Relaxed structures: Cu9Al4 with Ag on 18 of 36 Cu sites

The cell and atoms relaxed within their starting symmetry. The learned potential PET-MAD chose the sites of any additives.

The crystal (Ag18Al16Cu18), relaxed in r2SCAN:
{"group": "Cm", "cell": {"a": 12.848, "b": 12.901, "c": 9.078, "beta": 90.05}, "sites": [["Ag", "2a", 0.1733, 0.5, 0.6841], ["Ag", "2a", 0.1787, 0.5, 0.9786], ["Ag", "2a", 0.4788, 0, 0.882], ["Ag", "2a", 0.4972, 0.5, 0.3601], ["Ag", "4b", 0.0241, 0.3125, 0.0364], ["Ag", "4b", 0.1481, 0.1881, 0.2804], ["Ag", "4b", 0.3015, 0.1723, 0.5065], ["Ag", "4b", 0.3139, 0.3207, 0.0042], ["Ag", "4b", 0.3468, 0.3647, 0.6495], ["Ag", "4b", 0.3632, 0.3215, 0.3143], ["Ag", "4b", 0.4943, 0.1284, 0.6334], ["Al", "2a", 0.0954, 0, 0.8986], ["Al", "2a", 0.186, 0, 0.4685], ["Al", "2a", 0.2838, 0.5, 0.4361], ["Al", "2a", 0.3835, 0.5, 0.8763], ["Al", "4b", 0.0373, 0.1823, 0.5325], ["Al", "4b", 0.1599, 0.3007, 0.7829], ["Al", "4b", 0.1688, 0.3903, 0.2246], ["Al", "4b", 0.3373, 0.118, 0.1679], ["Al", "4b", 0.3475, 0.169, 0.8243], ["Al", "4b", 0.4995, 0.3879, 0.1048], ["Cu", "2a", 0.0008, 0.5, 0.1717], ["Cu", "2a", 0.0104, 0, 0.652], ["Cu", "2a", 0.0804, 0.5, 0.4235], ["Cu", "2a", 0.17, 0, 0.1673], ["Cu", "2a", 0.2841, 0, 0.9437], ["Cu", "2a", 0.3308, 0, 0.6691], ["Cu", "2a", 0.3373, 0.5, 0.1625], ["Cu", "2a", 0.3832, 0, 0.3928], ["Cu", "4b", 0.0036, 0.1724, 0.8243], ["Cu", "4b", 0.1715, 0.3321, 0.493], ["Cu", "4b", 0.1736, 0.1094, 0.7109], ["Cu", "4b", 0.1776, 0.1649, 0.988], ["Cu", "4b", 0.4947, 0.165, 0.3385]]}
